Relaxed point defects in MoSeS (P-3m1)

Each is one defect in a periodic cell, named by the atoms that it adds and removes. Nearby atoms may have rearranged, and its site needn't be the most stable one. Unless it was free, the lattice is the bulk crystal's, which may come from another functional.

C in place of one S atom (CMo38S37Se38), loosely relaxed in r2SCAN+rVV10:
114
Lattice="-11.3452 -8.4216 0 -12.9659 5.6144 0 -6.483 0 -12.8705" pbc="T T T"
S -21.014 -6.544 -11.408
S -14.606 -6.544 -11.41
S -19.412 -3.759 -11.41
S -16.214 -3.76 -11.411
S -25.907 -3.735 -11.423
S -22.66 -3.74 -11.421
S -12.964 -3.739 -11.421
S -24.296 -0.929 -11.422
S -21.051 -0.922 -11.42
S -17.815 -0.912 -11.423
S -14.579 -0.927 -11.422
S -11.335 -0.93 -11.423
S -8.071 -0.887 -11.408
S -22.679 1.888 -11.421
S -19.436 1.9 -11.421
S -16.192 1.893 -11.421
S -12.943 1.877 -11.421
S -17.829 4.726 -11.408
C -17.805 -6.532 -10.762
Mo -22.664 -5.613 -9.904
Mo -19.385 -5.628 -9.863
Mo -16.239 -5.629 -9.866
Mo -12.955 -5.615 -9.905
Mo -27.526 -2.802 -9.903
Mo -24.285 -2.802 -9.905
Mo -21.041 -2.795 -9.904
Mo -17.814 -2.783 -9.904
Mo -14.583 -2.796 -9.903
Mo -11.339 -2.8 -9.905
Mo -22.676 0.012 -9.906
Mo -19.435 0.024 -9.905
Mo -16.193 0.018 -9.905
Mo -12.953 0.005 -9.905
Mo -9.717 0.005 -9.902
Mo -6.466 0.065 -9.861
Mo -21.06 2.831 -9.904
Mo -17.809 2.832 -9.905
Mo -14.565 2.818 -9.905
Se -14.559 -6.55 -8.204
Se -25.902 -3.735 -8.209
Se -22.662 -3.737 -8.216
Se -19.428 -3.714 -8.203
Se -16.196 -3.715 -8.204
Se -12.962 -3.74 -8.216
Se -9.715 -3.731 -8.215
Se -24.292 -0.929 -8.214
Se -21.052 -0.918 -8.214
Se -17.815 -0.911 -8.21
Se -14.575 -0.922 -8.212
Se -11.338 -0.933 -8.208
Se -8.102 -0.928 -8.202
Se -19.435 1.897 -8.216
Se -16.189 1.889 -8.213
Se -12.947 1.878 -8.214
Se -9.717 1.871 -8.203
Se -17.796 4.687 -8.201
Se -17.811 -6.537 -8.069
Se -12.962 -7.484 -4.776
Se -21.068 -4.674 -4.78
Se -17.825 -4.675 -4.78
Se -14.582 -4.679 -4.781
Se -11.341 -4.678 -4.775
Se -22.689 -1.87 -4.776
Se -19.449 -1.87 -4.778
Se -16.203 -1.871 -4.783
Se -12.957 -1.876 -4.778
Se -9.722 -1.873 -4.776
Se -6.478 -1.87 -4.783
Se -21.068 0.936 -4.781
Se -17.824 0.937 -4.785
Se -14.58 0.936 -4.783
Se -11.339 0.936 -4.781
Se -8.101 0.938 -4.781
Se -4.854 0.936 -4.778
Se -16.201 3.747 -4.779
Se -12.961 3.746 -4.781
Mo -16.204 -5.612 -3.088
Mo -12.963 -5.614 -3.084
Mo -9.721 -5.613 -3.083
Mo -24.308 -2.805 -3.084
Mo -21.07 -2.803 -3.082
Mo -17.825 -2.804 -3.087
Mo -14.582 -2.807 -3.088
Mo -11.34 -2.81 -3.079
Mo -8.097 -2.806 -3.088
Mo -19.444 0.003 -3.089
Mo -16.202 0.001 -3.092
Mo -12.96 -0.001 -3.088
Mo -9.718 0.001 -3.086
Mo -6.478 0.003 -3.089
Mo -3.235 0.003 -3.081
Mo -17.822 2.809 -3.09
Mo -14.581 2.808 -3.088
Mo -11.342 2.809 -3.088
Mo -8.1 2.81 -3.089
S -12.958 -7.482 -1.559
S -17.825 -4.676 -1.57
S -14.585 -4.676 -1.569
S -11.342 -4.685 -1.558
S -8.097 -4.677 -1.569
S -22.692 -1.867 -1.559
S -19.445 -1.867 -1.568
S -16.203 -1.869 -1.572
S -12.963 -1.873 -1.566
S -9.717 -1.872 -1.566
S -6.476 -1.869 -1.572
S -17.822 0.937 -1.573
S -14.582 0.935 -1.572
S -11.34 0.936 -1.571
S -8.098 0.938 -1.569
S -4.858 0.94 -1.567
S -16.201 3.742 -1.569
S -12.962 3.742 -1.569
S -9.722 3.744 -1.568

C in place of one S atom (CMo38S37Se38, charge -1, atomic moments summing to 0.7 μB), loosely relaxed in r2SCAN+rVV10:
114
Lattice="-11.3452 -8.4216 0 -12.9659 5.6144 0 -6.483 0 -12.8705" pbc="T T T"
S -20.989 -6.524 -11.355
S -14.597 -6.523 -11.358
S -19.396 -3.759 -11.355
S -16.193 -3.76 -11.358
S -25.9 -3.717 -11.371
S -22.647 -3.725 -11.368
S -12.939 -3.722 -11.369
S -24.278 -0.914 -11.372
S -21.029 -0.917 -11.368
S -17.795 -0.915 -11.368
S -14.559 -0.917 -11.372
S -11.308 -0.911 -11.37
S -8.043 -0.874 -11.354
S -22.653 1.9 -11.37
S -19.415 1.905 -11.367
S -16.176 1.903 -11.371
S -12.923 1.892 -11.372
S -17.822 4.74 -11.355
C -17.788 -6.522 -10.764
Mo -12.933 -5.593 -9.85
Mo -24.274 -2.786 -9.854
Mo -11.312 -2.784 -9.852
Mo -22.654 0.023 -9.854
Mo -19.412 0.026 -9.851
Mo -16.174 0.027 -9.853
Mo -12.934 0.021 -9.854
Mo -14.549 2.832 -9.854
Mo -22.65 -5.594 -9.849
Mo -19.348 -5.629 -9.805
Mo -16.244 -5.631 -9.81
Mo -27.519 -2.784 -9.847
Mo -21.031 -2.788 -9.846
Mo -17.794 -2.784 -9.845
Mo -14.555 -2.786 -9.849
Mo -9.69 0.023 -9.845
Mo -6.449 0.098 -9.802
Mo -21.034 2.835 -9.846
Mo -17.793 2.836 -9.848
Se -14.548 -6.528 -8.15
Se -25.895 -3.719 -8.16
Se -22.654 -3.722 -8.162
Se -12.935 -3.723 -8.163
Se -9.691 -3.719 -8.161
Se -24.275 -0.914 -8.164
Se -21.033 -0.911 -8.16
Se -17.792 -0.91 -8.158
Se -14.555 -0.914 -8.162
Se -11.314 -0.914 -8.158
Se -19.413 1.9 -8.161
Se -16.168 1.898 -8.162
Se -12.929 1.893 -8.163
Se -19.41 -3.714 -8.145
Se -16.173 -3.714 -8.148
Se -8.076 -0.914 -8.145
Se -9.693 1.891 -8.146
Se -17.786 4.701 -8.146
Se -17.793 -6.528 -7.991
Se -12.965 -7.487 -4.757
Se -21.069 -4.677 -4.758
Se -17.828 -4.675 -4.758
Se -14.585 -4.68 -4.761
Se -11.342 -4.68 -4.757
Se -22.689 -1.871 -4.757
Se -19.45 -1.871 -4.757
Se -16.207 -1.872 -4.76
Se -12.961 -1.877 -4.758
Se -9.723 -1.874 -4.756
Se -6.481 -1.87 -4.761
Se -21.068 0.936 -4.758
Se -17.826 0.935 -4.761
Se -14.584 0.934 -4.761
Se -11.343 0.933 -4.76
Se -8.104 0.936 -4.757
Se -4.857 0.934 -4.757
Se -16.204 3.746 -4.759
Se -12.963 3.743 -4.76
Mo -16.206 -5.614 -3.068
Mo -12.964 -5.616 -3.066
Mo -9.723 -5.615 -3.064
Mo -24.309 -2.807 -3.065
Mo -21.071 -2.806 -3.061
Mo -17.827 -2.805 -3.064
Mo -14.585 -2.809 -3.068
Mo -11.342 -2.812 -3.061
Mo -8.101 -2.807 -3.066
Mo -19.447 0.001 -3.066
Mo -16.205 0 -3.068
Mo -12.963 -0.002 -3.067
Mo -9.723 -0.002 -3.064
Mo -6.48 0.001 -3.067
Mo -3.237 0.001 -3.06
Mo -17.825 2.808 -3.068
Mo -14.584 2.806 -3.068
Mo -11.344 2.806 -3.067
Mo -8.102 2.808 -3.066
S -12.959 -7.483 -1.539
S -17.826 -4.678 -1.546
S -14.585 -4.679 -1.548
S -11.344 -4.687 -1.538
S -8.1 -4.678 -1.546
S -22.695 -1.869 -1.537
S -19.448 -1.869 -1.544
S -16.204 -1.871 -1.547
S -12.964 -1.875 -1.546
S -9.721 -1.874 -1.544
S -6.479 -1.871 -1.547
S -17.824 0.937 -1.548
S -14.583 0.935 -1.549
S -11.344 0.934 -1.546
S -8.101 0.936 -1.546
S -4.859 0.937 -1.545
S -16.203 3.741 -1.546
S -12.964 3.741 -1.547
S -9.724 3.742 -1.545
